Relaxed surfaces of Rb3As4Zn4Br (P4/mmm)

Miller indices refer to the conventional cell with roughly a = 4.0 Å, c = 19.6 Å. A slab's termination, or an adsorbate's site, needn't be the most stable one. Unless it was free, the lattice is the bulk crystal's, which may come from another functional.

A (001) slab (8 As, 2 Br, 6 Rb and 8 Zn atoms), relaxed in r2SCAN:
24
Lattice="5.6329 0 0 0 5.6329 0 0 0 35.4923" pbc="T T F"
Rb 0 0 8.407
As 2.816 0 10.226
As 0 2.816 10.226
Zn 1.408 1.408 11.801
Zn 4.225 1.408 11.801
Zn 1.408 4.225 11.801
Zn 4.225 4.225 11.801
As 0 0 13.378
As 2.816 2.816 13.369
Rb 2.816 0 15.649
Rb 0 2.816 15.649
Br 0 0 17.749
Br 2.816 2.816 17.743
Rb 2.816 0 19.844
Rb 0 2.816 19.844
As 0 0 22.123
As 2.816 2.816 22.114
Zn 1.409 1.409 23.692
Zn 4.224 1.409 23.692
Zn 1.409 4.224 23.692
Zn 4.224 4.224 23.692
As 2.816 0 25.267
As 0 2.816 25.267
Rb 2.816 2.816 27.085

A (001) slab (4 As, 1 Br, 3 Rb and 4 Zn atoms), relaxed in r2SCAN with the first 4 atoms held:
12
Lattice="3.9831 0 0 0 3.9831 0 0 0 33.226" pbc="T T F"
As 0 0 13.366
Rb 1.992 1.992 15.651
Br 0 0 17.746
Rb 1.992 1.992 19.841
Rb 0 0 8.53
As 1.992 1.992 10.256
Zn 1.992 0 11.832
Zn 0 1.992 11.832
As 0 0 22.115
Zn 1.992 0 23.697
Zn 0 1.992 23.697
As 1.992 1.992 25.292

A (103) slab (16 As, 4 Br, 12 Rb and 16 Zn atoms), relaxed in r2SCAN with the first 17 atoms held:
48
Lattice="3.9831 0 0 0 22.9487 0 0 0 29.4418" pbc="T T F"
As 1.992 15.829 12.391
As 0 12.103 12.451
Rb 1.992 9.115 12.962
Zn 1.992 13.448 13.271
Br 0 6.289 13.571
Zn 1.992 22.08 13.871
Rb 1.992 3.464 14.18
As 0 0.476 14.691
As 1.992 19.699 14.751
Zn 0 12.411 14.972
Rb 0 16.727 15.271
Zn 0 21.043 15.571
As 1.992 13.755 15.792
As 0 10.029 15.852
Rb 1.992 7.041 16.362
Zn 1.992 11.374 16.672
Br 0 4.215 16.972
Rb 0 20.292 7.786
Zn 0 16.5 8.41
As 1.992 17.792 8.715
As 1.992 22.937 8.709
As 0 14.114 9.045
Zn 0 1.275 9.257
Rb 1.992 11.265 9.587
Zn 1.992 15.496 9.889
Br 0 8.473 10.057
Rb 1.992 5.814 10.729
Zn 1.992 1.539 11.01
As 1.992 21.886 11.029
As 0 2.813 11.235
Zn 0 14.493 11.556
Rb 0 18.727 11.683
Zn 0 0.152 12.192
Zn 1.992 20.033 17.251
Rb 1.992 1.382 17.593
As 1.992 17.393 18.2
Zn 0 10.25 18.361
As 0 21.249 18.44
Zn 0 18.651 18.452
Rb 0 14.362 18.659
As 1.992 11.588 19.224
As 0 7.875 19.392
Zn 1.992 9.156 19.744
Rb 1.992 5.038 19.778
Zn 1.992 18.896 20.201
Br 0 2.323 20.463
As 0 20.172 20.765
Rb 1.992 22.832 21.35

A (104) slab (16 As, 4 Br, 12 Rb and 16 Zn atoms), relaxed in r2SCAN:
48
Lattice="3.9831 0 0 0 25.2527 0 0 0 26.9269" pbc="T T F"
Zn 0 10.983 8.311
Rb 1.992 5.525 8.577
As 0 8.497 8.577
Zn 1.992 20.726 8.586
Br 0 2.675 8.661
As 1.992 12.219 8.817
Rb 0 15.278 8.831
As 1.992 18.237 8.841
Rb 1.992 25.069 8.958
As 0 21.967 9.086
Zn 1.992 9.756 9.595
Zn 0 19.5 9.857
Zn 0 8.477 11.093
Zn 1.992 18.215 11.355
Rb 1.992 2.922 11.552
As 0 5.947 11.591
Br 0 0.051 11.836
Rb 0 12.625 11.85
As 1.992 15.681 11.842
As 1.992 9.621 12.163
Rb 1.992 22.412 12.154
As 0 19.361 12.428
Zn 1.992 7.149 12.544
Zn 0 16.884 12.796
Zn 0 5.978 14.131
Zn 1.992 15.713 14.382
As 0 3.502 14.499
Rb 1.992 0.45 14.773
As 1.992 13.242 14.764
As 1.992 7.182 15.085
Rb 0 10.237 15.077
Br 0 22.811 15.091
As 0 16.915 15.336
Rb 1.992 19.941 15.375
Zn 1.992 4.648 15.572
Zn 0 14.385 15.834
Zn 0 3.362 17.07
Zn 1.992 13.106 17.332
As 0 0.896 17.841
Rb 1.992 23.046 17.969
As 1.992 4.625 18.086
Rb 0 7.584 18.096
As 1.992 10.644 18.11
Zn 1.992 2.137 18.341
As 0 14.366 18.349
Br 0 20.188 18.266
Rb 1.992 17.337 18.35
Zn 0 11.88 18.616

A (110) slab (16 As, 4 Br, 12 Rb and 16 Zn atoms), relaxed in r2SCAN:
48
Lattice="5.6329 0 0 0 19.5923 0 0 0 27.1658" pbc="T T F"
Zn 1.062 15.873 8.27
Zn 3.876 15.868 8.263
As 3.749 4.061 8.495
As 0.134 2.953 8.612
As 2.477 14.074 8.66
As 5.292 17.647 8.734
Rb 2.696 0.515 8.809
Rb 0.062 7.166 9.043
Br 2.834 9.349 9.06
Rb 5.503 11.692 9.081
Zn 1.242 3.643 10.741
Zn 1.94 15.333 10.836
Zn 4.758 16.274 10.836
Zn 4.098 4.168 10.874
As 0.033 14.258 11.944
As 2.88 2.326 12.031
Br 0.027 9.813 12.044
As 2.866 17.308 12
As 0.142 5.417 12.117
Rb 2.834 11.925 12.122
Rb 0.048 0.059 12.17
Rb 2.884 7.662 12.192
Zn 1.479 15.753 13.544
Zn 4.302 15.785 13.532
Zn 1.486 3.763 13.581
Zn 4.297 3.847 13.603
Rb 0.012 11.909 14.92
Rb 0.023 7.658 14.993
As 2.841 14.147 15.005
Rb 2.877 19.521 14.956
As 0.022 2.283 15.141
Br 2.825 9.763 15.066
As 0.081 17.244 15.097
As 2.863 5.329 15.176
Zn 1.939 3.31 16.268
Zn 4.752 4.268 16.323
Zn 4.491 15.405 16.286
Zn 1.702 15.905 16.363
Rb 2.684 7.865 18.033
Br 5.601 10.202 18.045
Rb 2.791 12.389 18.069
Rb 5.545 19.049 18.314
As 2.484 1.922 18.358
As 5.297 5.492 18.513
As 2.679 16.574 18.535
As 4.716 15.505 18.682
Zn 1.064 3.688 18.858
Zn 3.887 3.682 18.873
